Relaxed point defects in Ca2Ti2O5Cl2 (I4/mmm)

Each is one defect in a periodic cell, named by the atoms that it adds and removes. Nearby atoms may have rearranged, and its site needn't be the most stable one. Unless it was free, the lattice is the bulk crystal's, which may come from another functional.

One interstitial Cl atom (Ca18Cl19O45Ti18, charge -1), loosely relaxed in r2SCAN+rVV10:
100
Lattice="11.1678 0 0 0 11.1678 0 5.5839 5.5839 12.1107" pbc="T T T"
O 7.234 0.162 0.001
O 3.722 3.72 0.003
O 7.439 3.705 0.002
O 11.144 3.713 0.002
O 0.175 7.213 0.001
O 3.705 7.437 0.003
O 7.396 7.399 0.003
Cl 9.727 9.705 0.004
O 3.715 11.141 0.002
Ti 11.146 11.14 1.67
Ti 3.726 3.724 1.805
Ti 7.449 3.729 1.805
Ti 11.17 3.691 1.803
Ti 3.728 7.448 1.806
Ti 11.194 7.426 1.786
Ti 7.454 7.455 1.8
Ti 3.696 11.169 1.803
Ti 7.431 11.194 1.788
O 3.725 1.864 2.346
O 1.865 3.724 2.346
O 9.308 3.73 2.349
O 9.321 7.446 2.328
O 3.731 9.306 2.348
O 7.447 9.32 2.331
O 7.439 1.878 2.367
O 11.161 1.857 2.358
O 5.586 3.73 2.355
O 3.731 5.584 2.355
O 7.45 5.589 2.357
O 11.178 5.582 2.376
O 1.88 7.438 2.367
O 5.591 7.448 2.358
O 11.222 9.299 2.392
O 1.857 11.159 2.355
O 5.583 11.176 2.375
O 9.3 11.218 2.387
Ca 1.844 1.841 3.769
Ca 5.581 1.862 3.798
Ca 9.318 1.853 3.801
Ca 1.863 5.58 3.797
Ca 5.588 5.586 3.801
Ca 9.319 5.592 3.783
Ca 1.854 9.316 3.802
Ca 5.592 9.317 3.784
Ca 9.336 9.331 3.756
Cl 3.708 3.709 4.936
Cl 7.455 3.721 4.946
Cl 3.721 7.452 4.946
Cl 7.462 7.462 4.925
Cl 11.166 3.713 4.957
Cl 11.162 7.441 4.97
Cl 3.713 11.162 4.956
Cl 7.446 11.156 4.965
Cl 11.169 11.169 5.01
Cl 5.574 5.572 7.106
Cl 5.564 13.01 7.146
Cl 9.284 5.565 7.163
Cl 13.018 5.559 7.15
Cl 5.569 9.28 7.16
Cl 9.276 9.274 7.183
Cl 13.024 9.286 7.17
Cl 9.291 13.019 7.169
Cl 13.03 13.026 7.189
Ca 11.144 7.422 8.32
Ca 14.884 7.419 8.314
Ca 7.424 11.141 8.32
Ca 11.149 11.146 8.315
Ca 14.88 11.153 8.334
Ca 7.421 14.878 8.311
Ca 11.155 14.875 8.333
Ca 7.403 7.401 8.352
Ca 14.893 14.885 8.356
O 11.147 5.566 9.741
O 14.862 5.606 9.718
O 13.002 7.436 9.746
O 5.57 11.143 9.739
O 7.441 12.998 9.746
O 5.613 14.856 9.714
O 7.417 5.547 9.765
O 5.551 7.414 9.763
O 9.284 7.422 9.771
O 7.427 9.281 9.772
O 11.147 9.285 9.761
O 14.869 9.287 9.768
O 9.289 11.144 9.762
O 13.007 11.146 9.758
O 11.15 13.004 9.758
O 14.881 13.001 9.792
O 9.291 14.866 9.767
O 13.007 14.876 9.788
Ti 9.262 5.56 10.313
Ti 12.996 5.586 10.325
Ti 5.564 9.263 10.313
Ti 9.288 9.284 10.312
Ti 13.01 9.287 10.31
Ti 5.587 12.995 10.327
Ti 9.288 13.006 10.31
Ti 13.013 13.012 10.315
Ti 5.538 5.536 10.445
O 6.073 6.081 12.109

One interstitial Ca atom (Ca19Cl18O45Ti18, charge +2), loosely relaxed in r2SCAN+rVV10:
100
Lattice="11.1678 0 0 0 11.1678 0 5.5839 5.5839 12.1107" pbc="T T T"
O 3.724 0.003 0.003
O 0.006 3.72 0.003
O 3.723 3.72 0.004
O 7.442 3.721 0.003
O 3.725 7.44 0.003
O 7.58 7.578 0.009
O 11.038 7.573 0.006
O 7.58 11.031 0.007
O 11.04 11.036 0.002
Ca 9.315 9.307 0.258
Ti 3.737 3.734 1.798
Ti 7.458 3.73 1.798
Ti 11.185 3.732 1.798
Ti 7.408 7.401 1.83
Ti 11.228 7.406 1.826
Ti 3.736 7.453 1.798
Ti 3.733 11.182 1.798
Ti 7.407 11.222 1.826
Ti 11.222 11.221 1.823
O 7.463 1.872 2.348
O 11.182 1.871 2.345
O 9.322 3.731 2.348
O 11.182 5.587 2.349
O 1.878 7.455 2.349
O 9.316 7.491 2.259
O 3.736 9.317 2.348
O 7.499 9.313 2.26
O 11.141 9.309 2.26
O 9.319 11.135 2.26
O 1.876 11.175 2.346
O 5.593 11.176 2.347
O 3.737 1.868 2.353
O 1.874 3.732 2.354
O 5.602 3.731 2.353
O 3.738 5.597 2.353
O 7.459 5.585 2.351
O 5.59 7.456 2.351
Ca 1.889 1.884 3.816
Ca 5.582 1.885 3.817
Ca 9.321 1.875 3.799
Ca 1.891 5.577 3.818
Ca 5.579 5.575 3.819
Ca 9.32 5.584 3.8
Ca 1.881 9.315 3.798
Ca 5.588 9.315 3.801
Ca 9.317 9.311 3.828
Cl 7.453 3.727 4.949
Cl 11.18 3.727 4.95
Cl 3.731 7.45 4.95
Cl 7.457 7.452 4.896
Cl 11.175 7.455 4.895
Cl 3.731 11.177 4.95
Cl 7.457 11.172 4.892
Cl 11.176 11.17 4.893
Cl 3.731 3.727 4.982
Cl 9.299 9.298 7.136
Cl 5.584 5.583 7.187
Cl 9.299 5.586 7.162
Cl 13.013 5.583 7.187
Cl 5.587 9.298 7.162
Cl 13.008 9.297 7.162
Cl 5.584 13.013 7.19
Cl 9.298 13.006 7.162
Cl 13.013 13.011 7.188
Ca 7.445 7.444 8.314
Ca 11.145 7.443 8.316
Ca 14.878 7.44 8.312
Ca 7.443 11.145 8.315
Ca 11.146 11.146 8.317
Ca 14.878 11.151 8.311
Ca 7.44 14.879 8.311
Ca 11.151 14.878 8.311
Ca 14.881 14.882 8.288
O 7.433 5.57 9.775
O 11.158 5.568 9.776
O 14.877 5.551 9.798
O 5.568 7.433 9.774
O 9.293 7.429 9.767
O 13.017 7.432 9.778
O 7.429 9.293 9.767
O 11.158 9.294 9.767
O 14.877 9.295 9.761
O 5.567 11.159 9.776
O 9.292 11.157 9.766
O 13.019 11.162 9.778
O 7.432 13.019 9.776
O 11.161 13.018 9.778
O 14.881 13.041 9.797
O 5.55 14.882 9.799
O 9.293 14.876 9.761
O 13.037 14.881 9.795
Ti 5.6 5.592 10.283
Ti 9.299 5.57 10.313
Ti 13 5.594 10.29
Ti 5.572 9.291 10.313
Ti 9.294 9.292 10.316
Ti 13.016 9.295 10.313
Ti 5.597 12.991 10.289
Ti 9.298 13.015 10.313
Ti 13.001 12.999 10.292

One interstitial Ti atom (Ca18Cl18O45Ti19, charge +4), relaxed in r2SCAN+rVV10:
100
Lattice="11.1678 0 0 0 11.1678 0 5.5839 5.5839 12.1107" pbc="T T T"
O 3.723 3.719 0.011
O 7.475 3.719 0.009
O 11.139 3.721 0.008
O 3.721 7.472 0.008
O 7.725 7.722 0.011
O 10.893 7.722 0.014
O 7.736 10.882 0.017
O 10.883 10.88 0.019
O 3.725 11.137 0.008
Ti 9.315 9.316 1.215
Ti 7.345 7.342 1.748
Ti 11.287 7.344 1.749
Ti 3.734 3.732 1.786
Ti 7.469 3.73 1.779
Ti 11.165 3.732 1.777
Ti 3.732 7.467 1.778
Ti 3.734 11.163 1.777
Ti 7.347 11.284 1.751
Ti 11.286 11.283 1.751
O 9.315 7.641 2.208
O 7.642 9.313 2.21
O 10.994 9.314 2.21
O 9.317 10.99 2.214
O 3.736 1.847 2.337
O 7.506 1.853 2.317
O 11.131 1.853 2.312
O 1.849 3.732 2.337
O 5.619 3.731 2.339
O 3.734 5.616 2.338
O 7.504 5.607 2.316
O 11.13 5.609 2.317
O 1.856 7.502 2.316
O 5.609 7.502 2.316
O 1.856 11.129 2.311
O 5.612 11.129 2.316
O 9.319 3.731 2.373
O 3.734 9.316 2.371
Ca 1.897 1.894 3.826
Ca 5.567 1.895 3.833
Ca 1.898 5.565 3.831
Ca 5.566 5.564 3.834
Ca 9.317 1.904 3.865
Ca 9.316 5.55 3.867
Ca 1.907 9.314 3.862
Ca 5.553 9.313 3.867
Ca 9.313 9.311 4.251
Cl 7.442 7.439 4.848
Cl 11.184 7.442 4.848
Cl 7.443 11.182 4.848
Cl 11.185 11.182 4.848
Cl 7.448 3.726 4.926
Cl 11.181 3.725 4.924
Cl 3.727 7.446 4.925
Cl 3.726 11.179 4.924
Cl 3.728 3.727 4.951
Cl 5.608 5.605 7.123
Cl 9.302 5.6 7.145
Cl 12.993 5.607 7.124
Cl 5.603 9.297 7.144
Cl 9.302 9.297 7.138
Cl 12.996 9.298 7.147
Cl 5.608 12.991 7.123
Cl 9.302 12.993 7.145
Cl 12.993 12.99 7.126
Ca 14.883 14.881 8.181
Ca 14.882 7.439 8.29
Ca 14.882 11.154 8.29
Ca 7.442 14.879 8.289
Ca 11.157 14.88 8.291
Ca 7.425 7.423 8.359
Ca 11.169 7.424 8.361
Ca 7.426 11.165 8.358
Ca 11.168 11.165 8.363
O 14.883 5.55 9.679
O 14.88 9.295 9.731
O 14.884 13.043 9.679
O 5.552 14.88 9.68
O 9.297 14.877 9.731
O 13.045 14.882 9.68
O 7.413 5.552 9.821
O 11.184 5.552 9.819
O 5.554 7.411 9.82
O 9.296 7.422 9.775
O 13.039 7.411 9.821
O 7.425 9.293 9.775
O 11.167 9.293 9.777
O 5.554 11.18 9.816
O 9.295 11.163 9.776
O 13.04 11.181 9.821
O 7.414 13.036 9.818
O 11.183 13.037 9.82
Ti 5.543 5.537 10.283
Ti 13.06 5.539 10.281
Ti 9.301 5.557 10.301
Ti 5.561 9.294 10.302
Ti 9.296 9.292 10.312
Ti 13.033 9.295 10.302
Ti 9.299 13.029 10.301
Ti 5.544 13.052 10.279
Ti 13.059 13.055 10.277

One interstitial Ti atom (Ca18Cl18O45Ti19, charge +3, atomic moments summing to 0.9 μB), loosely relaxed in r2SCAN+rVV10:
100
Lattice="11.1678 0 0 0 11.1678 0 5.5839 5.5839 12.1107" pbc="T T T"
O 3.723 3.719 0.003
O 7.463 3.72 0.004
O 11.151 3.721 0.003
O 3.722 7.46 0.003
O 7.675 10.939 0.003
O 3.724 11.148 0.004
Ti 9.316 9.321 1.234
Ti 3.735 3.733 1.782
Ti 7.467 3.733 1.779
Ti 11.169 3.731 1.778
Ti 7.367 7.365 1.767
Ti 11.272 7.366 1.765
Ti 3.734 7.465 1.778
Ti 3.733 11.167 1.779
Ti 7.368 11.27 1.77
Ti 11.261 11.259 1.76
O 3.736 1.855 2.336
O 7.493 1.862 2.323
O 11.144 1.857 2.313
O 1.857 3.734 2.335
O 5.612 3.734 2.338
O 3.736 5.61 2.336
O 7.494 5.602 2.318
O 11.145 5.605 2.32
O 1.864 7.491 2.323
O 5.603 7.492 2.318
O 9.319 7.604 2.251
O 7.604 9.316 2.257
O 11.034 9.312 2.253
O 9.315 11.033 2.259
O 1.858 11.142 2.312
O 5.607 11.142 2.32
O 9.319 3.732 2.358
O 3.734 9.318 2.358
Ca 1.892 1.889 3.811
Ca 5.574 1.891 3.818
Ca 9.317 1.882 3.829
Ca 1.894 5.572 3.817
Ca 5.575 5.573 3.816
Ca 9.316 5.575 3.83
Ca 1.885 9.315 3.827
Ca 5.576 9.314 3.832
Ca 9.315 9.315 4.232
Cl 3.73 3.728 4.942
Cl 7.454 3.729 4.922
Cl 11.178 3.726 4.92
Cl 7.433 7.431 4.89
Cl 11.196 7.429 4.894
Cl 3.73 7.452 4.922
Cl 3.727 11.175 4.921
Cl 7.429 11.194 4.894
Cl 11.201 11.198 4.89
Cl 5.594 5.591 7.13
Cl 13.007 5.592 7.13
Cl 9.302 9.297 7.141
Cl 5.595 13.003 7.131
Cl 13.006 13.002 7.132
Cl 9.3 5.592 7.152
Cl 5.594 9.295 7.15
Cl 13.001 9.295 7.152
Cl 9.301 12.998 7.151
Ca 14.881 14.879 8.213
Ca 7.421 7.418 8.346
Ca 11.169 7.417 8.347
Ca 14.88 7.437 8.298
Ca 7.421 11.163 8.344
Ca 11.17 11.166 8.347
Ca 14.881 11.153 8.296
Ca 7.44 14.879 8.297
Ca 11.158 14.879 8.298
O 14.881 5.555 9.696
O 14.878 9.294 9.739
O 14.883 13.034 9.697
O 5.558 14.878 9.696
O 9.297 14.875 9.739
O 13.037 14.88 9.699
O 7.422 5.557 9.801
O 11.174 5.556 9.802
O 5.559 7.419 9.8
O 9.294 7.425 9.761
O 13.031 7.419 9.802
O 7.429 9.29 9.762
O 11.16 9.291 9.762
O 5.559 11.169 9.797
O 9.294 11.156 9.761
O 13.031 11.171 9.8
O 7.423 13.026 9.796
O 11.175 13.028 9.799
Ti 5.551 5.545 10.278
Ti 13.047 5.548 10.283
Ti 9.299 5.559 10.301
Ti 5.563 9.293 10.3
Ti 9.295 9.29 10.308
Ti 13.027 9.294 10.301
Ti 5.555 13.04 10.278
Ti 9.299 13.023 10.3
Ti 13.049 13.044 10.278
O 16.54 13.241 12.108
O 13.257 13.255 12.109
O 16.524 16.523 12.107

O in place of one Cl atom (Ca18Cl17O46Ti18, charge -1), loosely relaxed in r2SCAN+rVV10:
99
Lattice="11.1678 0 0 0 11.1678 0 5.5839 5.5839 12.1107" pbc="T T T"
O 3.711 3.712 0.016
O 7.455 3.712 0.016
O 3.713 7.456 0.016
O 7.457 7.457 0.017
O 11.166 11.164 0.053
Ti 3.726 3.727 1.827
Ti 7.462 3.727 1.826
Ti 11.179 3.76 1.784
Ti 11.18 7.424 1.786
Ti 3.727 7.463 1.826
Ti 7.464 7.464 1.827
Ti 3.756 11.18 1.785
Ti 7.42 11.18 1.785
Ti 11.172 11.177 2.027
O 11.18 1.946 2.225
O 11.18 9.237 2.221
O 1.944 11.181 2.23
O 9.234 11.181 2.216
O 3.74 1.877 2.364
O 7.446 1.876 2.361
O 1.876 3.743 2.362
O 5.594 3.739 2.372
O 9.314 3.739 2.361
O 3.739 5.595 2.372
O 7.452 5.595 2.373
O 11.178 5.592 2.418
O 1.876 7.445 2.36
O 9.315 7.449 2.364
O 5.594 7.453 2.373
O 3.739 9.315 2.361
O 7.448 9.316 2.363
O 5.589 11.179 2.418
Ca 1.792 1.796 3.776
Ca 9.397 1.785 3.773
Ca 5.592 1.874 3.81
Ca 1.874 5.593 3.81
Ca 5.594 5.594 3.809
Ca 9.314 5.592 3.81
Ca 5.592 9.315 3.809
Ca 1.789 9.393 3.772
Ca 9.402 9.406 3.771
O 11.18 11.178 3.977
Cl 3.708 3.709 4.959
Cl 7.474 3.709 4.958
Cl 11.173 3.701 4.97
Cl 3.707 7.475 4.958
Cl 7.475 7.476 4.957
Cl 11.173 7.479 4.969
Cl 3.695 11.174 4.971
Cl 7.476 11.175 4.969
Cl 9.349 9.348 7.141
Cl 12.972 9.354 7.14
Cl 9.354 12.972 7.14
Cl 12.967 12.967 7.139
Cl 5.577 5.578 7.159
Cl 9.292 5.577 7.164
Cl 13.031 5.578 7.163
Cl 5.575 9.292 7.164
Cl 5.576 13.03 7.163
Ca 7.426 7.428 8.349
Ca 11.157 7.447 8.315
Ca 7.447 11.158 8.315
Ca 14.867 11.16 8.319
Ca 7.428 14.886 8.349
Ca 11.158 14.869 8.318
Ca 14.886 14.887 8.349
Ca 14.885 7.428 8.35
Ca 11.155 11.156 8.393
O 11.157 5.574 9.711
O 5.573 11.159 9.71
O 7.447 5.572 9.791
O 14.871 5.573 9.795
O 5.571 7.448 9.793
O 9.3 7.441 9.758
O 13.011 7.442 9.758
O 7.44 9.301 9.758
O 11.156 9.293 9.791
O 14.871 9.302 9.759
O 9.292 11.157 9.791
O 13.017 11.157 9.792
O 7.441 13.012 9.758
O 11.157 13.018 9.791
O 14.871 13.013 9.758
O 5.572 14.871 9.794
O 9.301 14.872 9.759
O 13.012 14.872 9.758
Ti 9.305 5.573 10.306
Ti 13.01 5.573 10.306
Ti 5.572 9.307 10.305
Ti 9.292 9.293 10.331
Ti 13.021 9.293 10.332
Ti 5.573 13.011 10.306
Ti 9.292 13.021 10.332
Ti 13.022 13.022 10.333
Ti 5.577 5.577 10.423
O 9.419 5.586 12.09
O 12.912 5.583 12.091
O 5.585 9.422 12.089
O 5.584 12.916 12.091

O in place of one Ca atom (Ca17Cl18O46Ti18, charge -2), loosely relaxed in r2SCAN+rVV10:
99
Lattice="11.1678 0 0 0 11.1678 0 5.5839 5.5839 12.1107" pbc="T T T"
O 7.431 0.002 0.002
O 7.466 3.577 0.035
O 3.674 3.686 0.012
O 11.147 3.71 0.001
O 3.704 11.145 0.002
O 11.164 11.17 0.013
O 3.542 7.449 0.051
Ti 7.453 7.444 1.746
Ti 3.718 3.707 1.786
Ti 7.453 3.691 1.802
Ti 11.161 3.716 1.789
Ti 3.686 7.435 1.814
Ti 11.151 7.437 1.786
Ti 3.724 11.147 1.789
Ti 7.452 11.155 1.79
Ti 11.164 11.157 1.805
O 3.726 1.844 2.338
O 11.163 1.854 2.333
O 1.855 3.715 2.347
O 5.585 3.706 2.333
O 7.457 5.569 2.3
O 11.163 5.574 2.343
O 5.578 7.437 2.29
O 7.457 9.301 2.341
O 11.165 9.295 2.339
O 1.862 11.152 2.333
O 5.589 11.151 2.328
O 9.311 11.159 2.349
O 7.455 1.836 2.38
O 9.316 3.705 2.365
O 3.713 5.568 2.353
O 1.835 7.436 2.389
O 9.313 7.439 2.354
O 3.712 9.297 2.358
Ca 1.851 1.842 3.729
Ca 5.602 5.588 3.729
Ca 5.593 1.838 3.773
Ca 9.311 1.843 3.812
Ca 1.845 5.571 3.791
Ca 9.299 5.58 3.774
Ca 1.845 9.299 3.805
Ca 5.597 9.28 3.755
Ca 9.307 9.297 3.797
Cl 3.759 3.717 4.882
Cl 7.428 3.733 4.91
Cl 11.157 3.7 4.944
Cl 3.732 7.421 4.917
Cl 7.429 7.425 4.928
Cl 3.75 11.121 4.885
Cl 7.442 11.139 4.936
Cl 11.188 11.184 4.921
Cl 11.15 7.435 4.956
Cl 13.396 13.199 6.833
Cl 5.562 5.564 7.138
Cl 13.002 5.551 7.135
Cl 5.549 9.301 7.147
Cl 5.586 13.006 7.133
Cl 9.291 5.556 7.156
Cl 9.277 9.284 7.213
Cl 13.012 9.302 7.193
Cl 9.249 13.021 7.203
O 12.375 12.768 8.085
Ca 7.431 7.44 8.315
Ca 14.85 7.436 8.314
Ca 11.135 7.483 8.33
Ca 7.471 11.149 8.328
Ca 7.422 14.858 8.324
Ca 14.771 11.126 8.377
Ca 11.113 14.766 8.388
Ca 14.902 14.932 8.381
O 7.404 5.569 9.747
O 5.566 7.419 9.746
O 13.003 7.395 9.723
O 5.528 11.139 9.746
O 14.868 13.03 9.669
O 13.022 14.913 9.741
O 11.126 5.557 9.759
O 14.881 5.592 9.779
O 9.258 7.412 9.756
O 14.878 9.243 9.755
O 7.397 9.278 9.751
O 7.363 13.014 9.75
O 5.555 14.888 9.783
O 9.232 14.882 9.769
O 11.142 9.224 9.925
O 9.204 11.158 9.924
O 13.099 11.111 10.062
O 11.093 13.099 10.129
Ti 12.943 12.963 10.247
Ti 5.57 5.581 10.314
Ti 9.278 5.564 10.294
Ti 12.993 5.562 10.293
Ti 5.558 9.284 10.293
Ti 9.313 9.322 10.297
Ti 12.973 9.282 10.33
Ti 5.532 13.001 10.285
Ti 9.253 12.977 10.349
O 16.702 13.001 12.106
O 13.12 13.09 12.099

O in place of one Ca atom (Ca17Cl18O46Ti18, charge -4), loosely relaxed in r2SCAN+rVV10:
99
Lattice="11.1678 0 0 0 11.1678 0 5.5839 5.5839 12.1107" pbc="T T T"
O 3.676 3.682 0.002
O 11.129 7.44 0.007
O 7.445 11.147 0.003
O 7.521 3.303 0.091
O 3.233 7.514 0.101
O 7.644 7.608 0.083
Ti 3.727 3.728 1.778
Ti 7.474 3.658 1.811
Ti 11.168 3.721 1.761
Ti 3.647 7.471 1.807
Ti 7.48 7.473 1.759
Ti 11.159 7.459 1.791
Ti 3.721 11.168 1.76
Ti 7.461 11.161 1.787
Ti 11.178 11.179 1.785
O 5.562 7.476 2.234
O 3.728 1.858 2.334
O 11.186 1.869 2.331
O 1.858 3.725 2.335
O 5.6 3.71 2.269
O 3.707 5.599 2.269
O 7.484 5.562 2.254
O 11.176 5.583 2.308
O 3.697 9.333 2.344
O 11.187 9.328 2.335
O 1.87 11.185 2.33
O 5.586 11.174 2.297
O 9.33 11.186 2.337
O 9.337 3.697 2.357
O 9.356 7.469 2.404
O 7.473 9.351 2.387
O 7.462 1.827 2.459
O 1.824 7.459 2.473
Ca 5.626 5.629 3.624
Ca 9.306 5.59 3.739
Ca 5.592 9.297 3.719
Ca 1.88 1.875 3.77
Ca 5.583 1.856 3.78
Ca 9.336 1.852 3.824
Ca 1.857 5.58 3.785
Ca 1.854 9.335 3.822
Ca 9.325 9.325 3.792
Cl 3.885 3.887 4.733
Cl 7.436 3.763 4.89
Cl 11.118 3.771 4.888
Cl 3.764 7.439 4.893
Cl 7.427 7.433 4.911
Cl 3.789 11.101 4.866
Cl 7.445 11.136 4.95
Cl 11.175 11.174 4.9
Cl 11.139 7.446 4.964
Cl 13.404 13.335 6.481
Cl 5.569 5.567 7.139
Cl 9.288 5.554 7.15
Cl 13.002 5.566 7.076
Cl 13.004 9.253 7.142
Cl 5.58 13.003 7.074
Cl 9.241 13.011 7.134
Cl 5.554 9.294 7.156
Cl 9.27 9.277 7.237
Ca 7.433 7.437 8.337
Ca 14.843 7.405 8.293
Ca 11.145 7.457 8.349
Ca 11.21 14.563 8.349
Ca 7.401 14.839 8.301
Ca 14.849 14.854 8.314
Ca 7.453 11.158 8.355
Ca 14.545 11.222 8.356
O 12.35 12.462 8.653
O 11.123 5.508 9.735
O 7.404 5.557 9.731
O 14.879 5.559 9.747
O 13.001 7.334 9.692
O 5.562 7.406 9.731
O 14.859 9.208 9.688
O 5.495 11.128 9.737
O 7.322 13.005 9.705
O 14.888 13.029 9.696
O 5.547 14.885 9.75
O 9.215 14.855 9.687
O 13.019 14.903 9.711
O 9.271 7.4 9.752
O 7.399 9.282 9.753
O 11.172 9.219 9.944
O 9.227 11.184 9.945
Ti 9.291 5.534 10.248
Ti 5.53 9.294 10.248
Ti 12.88 12.903 10.225
Ti 12.993 5.518 10.283
Ti 5.556 5.558 10.283
Ti 9.344 9.352 10.285
Ti 5.505 12.995 10.285
Ti 13.016 9.237 10.412
Ti 9.238 13.023 10.436
O 13.233 11.007 10.474
O 10.999 13.248 10.587
O 5.583 5.586 12.105
O 16.697 9.286 12.081
O 9.282 16.703 12.079

O in place of one Ca atom (Ca17Cl18O46Ti18, charge -1, atomic moments summing to 0.9 μB), loosely relaxed in r2SCAN+rVV10:
99
Lattice="11.1678 0 0 0 11.1678 0 5.5839 5.5839 12.1107" pbc="T T T"
O 7.427 0.006 -0.001
O 7.467 3.581 0.035
O 3.675 3.685 0.014
O 3.709 11.145 0.001
O 11.162 11.168 0.01
O 3.542 7.451 0.052
Ti 7.453 7.443 1.748
Ti 3.717 3.707 1.8
Ti 7.453 3.692 1.811
Ti 11.159 3.717 1.795
Ti 3.687 7.436 1.823
Ti 11.151 7.437 1.791
Ti 3.724 11.147 1.797
Ti 7.451 11.155 1.794
Ti 11.162 11.156 1.811
O 3.724 1.843 2.336
O 11.163 1.854 2.329
O 1.852 3.712 2.347
O 5.584 3.706 2.332
O 7.455 5.571 2.301
O 11.163 5.575 2.346
O 5.579 7.436 2.291
O 7.455 9.299 2.339
O 11.164 9.293 2.336
O 1.861 11.152 2.326
O 5.589 11.152 2.33
O 9.308 11.159 2.346
O 7.452 1.836 2.382
O 9.313 3.704 2.366
O 3.712 5.568 2.352
O 1.835 7.436 2.391
O 9.311 7.439 2.353
O 3.711 9.295 2.359
Ca 1.851 1.837 3.732
Ca 5.599 5.585 3.732
Ca 5.586 1.84 3.776
Ca 9.313 1.841 3.813
Ca 1.848 5.566 3.793
Ca 9.297 5.578 3.776
Ca 1.843 9.306 3.808
Ca 5.595 9.281 3.756
Ca 9.309 9.3 3.798
Cl 3.76 3.718 4.889
Cl 7.43 3.73 4.919
Cl 3.731 7.421 4.924
Cl 7.428 7.426 4.935
Cl 3.759 11.116 4.893
Cl 7.437 11.141 4.945
Cl 11.182 11.184 4.92
Cl 11.154 3.704 4.951
Cl 11.151 7.43 4.964
Cl 13.399 13.209 6.829
Cl 5.588 13.001 7.149
Cl 5.566 5.571 7.152
Cl 9.294 5.552 7.169
Cl 12.999 5.551 7.152
Cl 5.55 9.301 7.159
Cl 9.28 9.289 7.212
Cl 13.01 9.299 7.193
Cl 9.25 13.017 7.207
O 12.385 12.771 8.083
Ca 7.436 7.443 8.273
Ca 14.847 7.44 8.28
Ca 11.136 7.488 8.274
Ca 7.477 11.15 8.278
Ca 14.765 11.131 8.333
Ca 11.118 14.758 8.349
Ca 7.423 14.856 8.294
Ca 14.904 14.93 8.362
O 5.57 7.426 9.748
O 12.991 7.404 9.728
O 5.532 11.137 9.744
O 14.865 13.019 9.682
O 7.413 5.577 9.751
O 11.126 5.561 9.759
O 14.878 5.597 9.78
O 9.269 7.419 9.764
O 7.404 9.283 9.76
O 14.873 9.251 9.762
O 7.371 13.002 9.756
O 5.561 14.885 9.785
O 9.239 14.878 9.776
O 13.015 14.909 9.755
O 11.14 9.234 9.916
O 9.215 11.153 9.917
O 13.078 11.106 10.04
O 11.088 13.08 10.116
Ti 5.569 5.58 10.322
Ti 9.283 5.561 10.307
Ti 12.991 5.563 10.304
Ti 5.556 9.288 10.304
Ti 9.302 9.312 10.314
Ti 12.984 9.273 10.344
Ti 5.532 12.997 10.294
Ti 12.951 12.972 10.255
Ti 9.244 12.988 10.364
O 16.73 9.299 12.109
O 16.704 12.997 12.102
O 13.115 13.08 12.092

O in place of one Ca atom (Ca17Cl18O46Ti18, charge -3, atomic moments summing to 0.9 μB), loosely relaxed in r2SCAN+rVV10:
99
Lattice="11.1678 0 0 0 11.1678 0 5.5839 5.5839 12.1107" pbc="T T T"
O 0 0.004 0.001
O 3.673 3.679 0.009
O 7.604 7.598 0.035
O 7.439 11.156 0.003
O 7.5 3.412 0.065
O 3.382 7.495 0.068
Ti 3.723 3.722 1.786
Ti 7.466 3.673 1.808
Ti 11.167 3.721 1.773
Ti 3.668 7.462 1.806
Ti 7.472 7.47 1.751
Ti 11.157 7.455 1.787
Ti 3.722 11.166 1.777
Ti 7.458 11.161 1.791
Ti 11.176 11.176 1.794
O 3.725 1.856 2.344
O 11.179 1.867 2.336
O 1.856 3.722 2.342
O 5.597 3.71 2.291
O 3.71 5.594 2.292
O 7.474 5.574 2.261
O 11.17 5.584 2.317
O 5.575 7.468 2.252
O 3.703 9.322 2.35
O 11.178 9.319 2.336
O 1.867 11.177 2.337
O 5.588 11.169 2.312
O 9.323 11.178 2.342
O 7.46 1.832 2.425
O 9.328 3.702 2.359
O 1.829 7.456 2.426
O 9.337 7.464 2.383
O 7.469 9.333 2.377
Ca 5.616 5.615 3.66
Ca 9.305 5.588 3.749
Ca 5.592 9.298 3.739
Ca 9.329 1.85 3.819
Ca 1.866 1.863 3.776
Ca 5.589 1.853 3.778
Ca 1.853 5.584 3.778
Ca 1.851 9.324 3.814
Ca 9.322 9.319 3.799
Cl 3.832 3.834 4.772
Cl 7.44 3.751 4.897
Cl 11.138 3.751 4.906
Cl 3.748 7.438 4.898
Cl 7.427 7.428 4.913
Cl 3.771 11.116 4.878
Cl 7.445 11.143 4.947
Cl 11.178 11.175 4.91
Cl 11.146 7.442 4.955
Cl 13.412 13.304 6.623
Cl 5.566 5.568 7.141
Cl 13.002 5.562 7.108
Cl 5.584 13.006 7.105
Cl 9.293 5.544 7.156
Cl 5.542 9.295 7.154
Cl 9.262 9.266 7.228
Cl 13.005 9.261 7.173
Cl 9.245 13.016 7.173
Ca 7.429 7.433 8.329
Ca 14.844 7.416 8.303
Ca 11.136 7.46 8.34
Ca 7.453 11.145 8.337
Ca 7.411 14.847 8.308
Ca 14.875 14.885 8.335
Ca 14.624 11.181 8.357
O 12.372 12.537 8.447
Ca 11.174 14.635 8.368
O 11.126 5.516 9.747
O 7.404 5.557 9.741
O 5.558 7.409 9.74
O 12.999 7.356 9.711
O 14.857 9.226 9.717
O 5.498 11.133 9.737
O 7.34 13.003 9.722
O 14.871 13.028 9.695
O 9.225 14.857 9.724
O 13.025 14.896 9.728
O 14.877 5.566 9.76
O 9.264 7.398 9.757
O 7.391 9.275 9.755
O 5.55 14.879 9.762
O 11.154 9.213 9.936
O 9.206 11.161 9.931
Ti 12.942 12.948 10.25
Ti 9.285 5.541 10.272
Ti 12.993 5.538 10.29
Ti 5.56 5.565 10.295
Ti 5.534 9.289 10.268
Ti 9.324 9.331 10.294
O 13.15 11.061 10.312
Ti 5.523 12.994 10.283
Ti 12.989 9.25 10.376
Ti 9.24 12.991 10.383
O 11.054 13.141 10.364
O 16.704 9.29 12.094
O 16.717 13.015 12.109
O 9.284 16.712 12.097
